Relaxed structures from a DFT study of gaseous Ga(tBu)2; name: bis(tert-butyl)gallium

They can include metastable forms and fragments. An ion may have rearranged or come apart. Learned potentials proposed many of the starting structures.

The neutral form of Ga(tBu)2 (8 C, 1 Ga and 18 H atoms, doublet), relaxed in ωB97X-D3(BJ):
27
pbc="F F F"
Ga -0.946 -0.621 -0.503
C 1.949 -0.966 -0.132
C 0.933 -0.856 -1.277
C 1.23 0.388 -2.127
C 1.002 -2.11 -2.155
H 2.973 -1.091 -0.536
H 1.958 -0.066 0.504
H 1.749 -1.835 0.518
H 0.51 0.503 -2.955
H 1.21 1.316 -1.532
H 2.237 0.313 -2.582
H 0.279 -2.067 -2.986
H 2.012 -2.224 -2.594
H 0.787 -3.026 -1.579
C -2.787 0.934 1.21
C -1.292 0.621 1.086
C -0.5 1.922 0.902
C -0.81 -0.114 2.347
H -3.387 0.019 1.339
H -3.171 1.458 0.319
H -2.977 1.585 2.085
H -0.676 2.605 1.756
H 0.586 1.745 0.844
H -0.801 2.464 -0.012
H -1.353 -1.062 2.503
H -0.982 0.509 3.246
H 0.267 -0.345 2.31

The cation of Ga(tBu)2 (8 C, 1 Ga and 18 H atoms, charge +1, singlet), relaxed in ωB97X-D3(BJ):
27
pbc="F F F"
Ga 0.001 -0.003 0.001
C -1.752 1.4 1.717
C -0.663 0.317 1.806
C -1.238 -1.007 2.335
C 0.523 0.79 2.664
H -2.607 1.089 1.095
H -1.365 2.356 1.327
H -2.143 1.598 2.73
H -2.082 -1.374 1.728
H -1.621 -0.847 3.358
H -0.478 -1.803 2.395
H 1.322 0.035 2.731
H 0.961 1.732 2.295
H 0.168 0.979 3.691
C 1.261 1.001 -2.32
C 0.664 -0.319 -1.805
C 1.734 -1.42 -1.726
C -0.528 -0.764 -2.669
H 1.642 0.845 -3.344
H 0.515 1.81 -2.373
H 2.111 1.347 -1.709
H 2.123 -1.614 -2.741
H 2.594 -1.129 -1.101
H 1.332 -2.374 -1.347
H -0.982 -1.702 -2.311
H -1.316 0.005 -2.729
H -0.175 -0.947 -3.698

The anion of Ga(tBu)2 (8 C, 1 Ga and 18 H atoms, charge -1, singlet), relaxed in ωB97X-D3(BJ):
27
pbc="F F F"
Ga -0.938 -1.185 -0.339
C 1.149 -1.661 -2.395
C 1.015 -0.791 -1.144
C 2.027 -1.272 -0.104
C 1.306 0.66 -1.525
H 2.171 -1.599 -2.837
H 0.943 -2.723 -2.172
H 0.43 -1.36 -3.179
H 2.036 -0.634 0.796
H 1.803 -2.304 0.23
H 3.067 -1.286 -0.507
H 1.288 1.333 -0.653
H 2.309 0.77 -2.001
H 0.567 1.047 -2.251
C -1.745 1.627 0.205
C -1.307 0.421 1.038
C -0.143 0.808 1.947
C -2.483 -0.021 1.911
H -2.552 1.358 -0.503
H -0.916 2.046 -0.39
H -2.141 2.453 0.842
H -0.434 1.597 2.681
H 0.219 -0.055 2.537
H 0.719 1.198 1.382
H -3.352 -0.317 1.297
H -2.815 0.788 2.603
H -2.222 -0.9 2.529
